Relaxed surfaces of CsGaSe2O8 (P-3)

Miller indices refer to the conventional cell with roughly a = 5.0 Å, c = 9.0 Å. A slab's termination, or an adsorbate's site, needn't be the most stable one. Unless it was free, the lattice is the bulk crystal's, which may come from another functional.

A (0001) slab (4 Cs, 4 Ga, 32 O and 8 Se atoms), relaxed in r2SCAN+rVV10:
48
Lattice="4.9439 0 0 0 8.5631 0 0 0 34.2279" pbc="T T F"
Cs 4.914 8.543 8.613
O 2.439 1.447 9.328
O 0.036 5.686 9.333
Se 0.02 5.676 10.944
Se 2.452 1.462 10.952
O 1.54 0.16 11.439
O 4.025 1.274 11.438
O 4.297 7.125 11.445
O 1.791 2.861 11.509
O 4.074 4.408 11.521
O 1.57 5.594 11.524
Ga 4.933 8.544 12.642
Ga 2.483 4.302 12.65
O 0.66 1.419 13.789
O 3.387 2.995 13.808
O 0.925 4.13 13.849
O 3.136 5.723 13.838
O 0.894 7.273 13.823
O 3.348 8.434 13.776
Se 0.006 2.841 14.335
Se 2.464 7.151 14.338
O 4.94 2.813 15.952
O 2.476 7.18 15.954
Cs 2.469 4.284 17.066
Cs 0.003 8.561 17.161
O 2.476 1.469 18.275
O 4.94 5.665 18.274
Se 2.466 1.441 19.893
Se 0.008 5.694 19.89
O 1.547 0.152 20.379
O 4.028 1.287 20.42
O 1.812 2.862 20.439
O 1.578 5.571 20.405
O 4.279 7.122 20.39
O 4.068 4.41 20.452
Ga 2.483 4.301 21.586
Ga 4.933 8.543 21.578
O 0.681 1.421 22.719
O 0.902 7.251 22.704
O 3.342 8.436 22.707
O 3.391 3.007 22.789
O 0.932 4.121 22.789
O 3.119 5.72 22.783
Se 0.02 2.819 23.276
Se 2.452 7.169 23.284
O 0.033 2.834 24.9
O 2.436 7.158 24.895
Cs 2.502 4.302 25.615

A (11-22) slab (5 Cs, 5 Ga, 40 O and 10 Se atoms), relaxed in r2SCAN+rVV10:
60
Lattice="8.5631 0 0 0 10.2019 0 0 0 28.8993" pbc="T T F"
O 2.846 1.626 7.945
Se 2.429 1.605 9.484
O 1.424 0.213 9.75
O 4.62 8.558 9.662
Cs 4.211 5.015 9.969
O 1.658 2.909 10.056
O 7.281 8.927 10.094
O 7.283 1.609 10.303
O 3.84 1.323 10.373
Ga 8.374 0.139 10.566
O 7.08 4.229 10.842
Se 5.734 8.658 10.808
Se 7.093 2.765 11.501
O 5.876 7.292 11.681
O 5.581 9.928 11.901
Cs 0.153 6.386 12.082
Ga 4.249 1.105 12.22
O 5.65 2.52 12.262
O 0.113 9.77 12.325
O 2.807 9.914 12.422
O 8.395 2.516 12.499
O 2.968 2.527 12.651
O 2.897 5.198 12.724
Se 1.442 9.847 13.342
Se 2.852 3.848 13.624
O 4.478 0.84 14.18
O 1.413 8.476 14.191
O 1.312 0.941 14.354
Ga 0 2.396 14.45
O 1.39 3.781 14.41
Cs 4.282 7.497 14.45
O 7.173 1.011 14.49
O 7.251 3.851 14.545
O 4.085 3.952 14.719
O 7.15 6.517 14.708
Se 5.711 0.944 15.275
Se 7.121 5.146 15.557
O 5.595 2.265 16.248
O 5.666 9.796 16.175
O 0.168 2.275 16.4
O 5.756 5.08 16.477
O 2.914 2.272 16.637
O 8.45 5.224 16.574
Ga 4.314 3.687 16.679
Cs 8.41 8.608 16.817
O 2.982 5.066 16.998
O 2.687 7.702 17.218
Se 1.47 2.026 17.398
O 1.483 0.562 18.057
Se 2.829 6.335 18.092
Ga 0.189 4.652 18.333
O 4.723 3.468 18.527
O 1.28 3.183 18.597
O 6.905 1.882 18.843
O 1.282 6.066 18.806
Cs 4.352 9.979 18.93
O 7.139 4.579 19.149
O 3.943 6.435 19.237
Se 6.134 3.187 19.416
O 5.717 3.165 20.954

A (10-10) slab (3 Cs, 3 Ga, 24 O and 6 Se atoms), relaxed in r2SCAN+rVV10:
36
Lattice="4.9439 0 0 0 8.9239 0 0 0 30.6461" pbc="T T F"
O 4.414 8.694 8.57
O 4.824 5.99 9.182
Se 0.01 7.56 9.558
O 1.676 7.736 9.887
Cs 2.47 4.676 10.641
O 1.07 1.121 11.139
O 4.152 7.739 11.062
Ga 2.543 8.729 11.223
O 3.468 1.299 12.057
Se 0.114 1.708 12.362
O 0.172 3.322 12.369
O 1.79 7.723 12.638
O 0.645 1.133 13.825
O 2.478 5.561 13.997
Se 2.481 7.172 14.031
O 4.05 7.705 14.111
Ga 0 0 15.323
O 3.359 1.187 15.343
Cs 0 4.462 15.323
O 1.584 7.737 15.303
O 0.894 1.219 16.536
Se 2.463 1.752 16.615
O 2.466 3.363 16.649
O 4.299 7.791 16.821
O 3.154 1.201 18.008
O 4.772 5.602 18.277
Se 4.83 7.216 18.284
O 1.476 7.625 18.589
Ga 2.401 0.195 19.423
O 3.874 7.803 19.507
O 0.792 1.185 19.584
Cs 2.474 4.248 20.005
O 3.268 1.188 20.76
Se 4.933 1.364 21.088
O 0.12 2.934 21.464
O 0.53 0.23 22.076

A (10-10) slab (3 Cs, 3 Ga, 24 O and 6 Se atoms), relaxed in r2SCAN+rVV10:
36
Lattice="4.9439 0 0 0 8.9239 0 0 0 27.8031" pbc="T T F"
O 4.404 6.216 7.353
O 3.794 8.861 8.084
Se 4.65 7.437 8.365
O 1.358 7.639 8.487
Cs 2.454 4.458 9.37
O 1.16 1.129 9.724
Ga 2.562 8.644 9.686
O 3.937 7.125 9.854
O 3.562 1.045 10.726
O 0.073 3.244 10.89
Se 0.149 1.626 10.951
O 1.725 7.805 11.206
O 0.706 1.17 12.442
O 2.456 5.584 12.487
Se 2.451 7.198 12.56
O 4.02 7.718 12.686
Ga 0 0 13.902
O 3.391 1.215 13.945
Cs 0 4.462 13.902
O 1.553 7.709 13.858
O 0.924 1.206 15.117
Se 2.493 1.726 15.243
O 2.488 3.34 15.316
O 4.238 7.754 15.361
O 3.219 1.119 16.598
O 4.871 5.679 16.913
Se 4.795 7.298 16.852
O 1.382 7.879 17.077
O 1.006 1.799 17.949
Ga 2.382 0.28 18.117
O 3.784 7.795 18.079
Cs 2.49 4.466 18.433
O 3.586 1.285 19.316
Se 0.294 1.486 19.438
O 1.15 0.063 19.719
O 0.54 2.707 20.45

A (0001) slab (6 Cs, 6 Ga, 48 O and 12 Se atoms), relaxed in r2SCAN+rVV10 with the first 26 atoms held:
72
Lattice="4.9439 0 0 0 8.5631 0 0 0 43.1518" pbc="T T F"
Cs 0 0 17.114
Cs 2.472 4.282 17.114
O 2.472 1.427 18.27
O 0 5.709 18.27
Se 2.472 1.427 19.887
Se 0 5.709 19.887
O 1.571 0.139 20.41
O 4.038 1.291 20.41
O 1.807 2.852 20.41
O 4.043 4.421 20.41
O 1.566 5.572 20.41
O 4.279 7.133 20.41
Ga 0 0 21.576
Ga 2.472 4.282 21.576
O 0.665 1.43 22.742
O 3.378 2.991 22.742
O 0.901 4.142 22.742
O 3.137 5.712 22.742
O 0.906 7.272 22.742
O 3.373 8.424 22.742
Se 0 2.854 23.265
Se 2.472 7.136 23.265
O 0 2.854 24.882
O 2.472 7.136 24.882
Cs 0 0 26.038
Cs 2.472 4.282 26.038
Cs 4.914 8.544 8.611
O 2.44 1.444 9.333
O 0.035 5.69 9.334
Se 0.02 5.677 10.945
Se 2.452 1.461 10.957
O 1.54 0.159 11.445
O 4.025 1.274 11.444
O 4.298 7.126 11.449
O 1.79 2.859 11.513
O 4.074 4.409 11.521
O 1.57 5.594 11.525
Ga 4.933 8.544 12.648
Ga 2.483 4.301 12.651
O 0.657 1.422 13.797
O 3.387 2.996 13.81
O 0.923 4.134 13.845
O 3.14 5.72 13.835
O 0.894 7.271 13.825
O 3.349 8.431 13.784
Se 0.005 2.848 14.338
Se 2.464 7.144 14.34
O 4.94 2.828 15.956
O 2.475 7.165 15.956
O 2.476 1.454 27.196
O 4.94 5.68 27.196
Se 2.467 1.434 28.814
Se 0.007 5.701 28.812
O 1.549 0.148 29.307
O 4.029 1.286 29.342
O 1.578 5.573 29.327
O 4.276 7.124 29.317
O 1.815 2.859 29.355
O 4.067 4.414 29.368
Ga 2.483 4.3 30.504
Ga 4.933 8.544 30.501
O 0.682 1.423 31.639
O 0.902 7.251 31.627
O 3.341 8.435 31.631
O 3.391 3.007 31.708
O 0.931 4.122 31.707
O 3.117 5.718 31.703
Se 0.02 2.821 32.195
Se 2.452 7.167 32.207
O 0.032 2.837 33.819
O 2.437 7.155 33.818
Cs 2.502 4.301 34.54
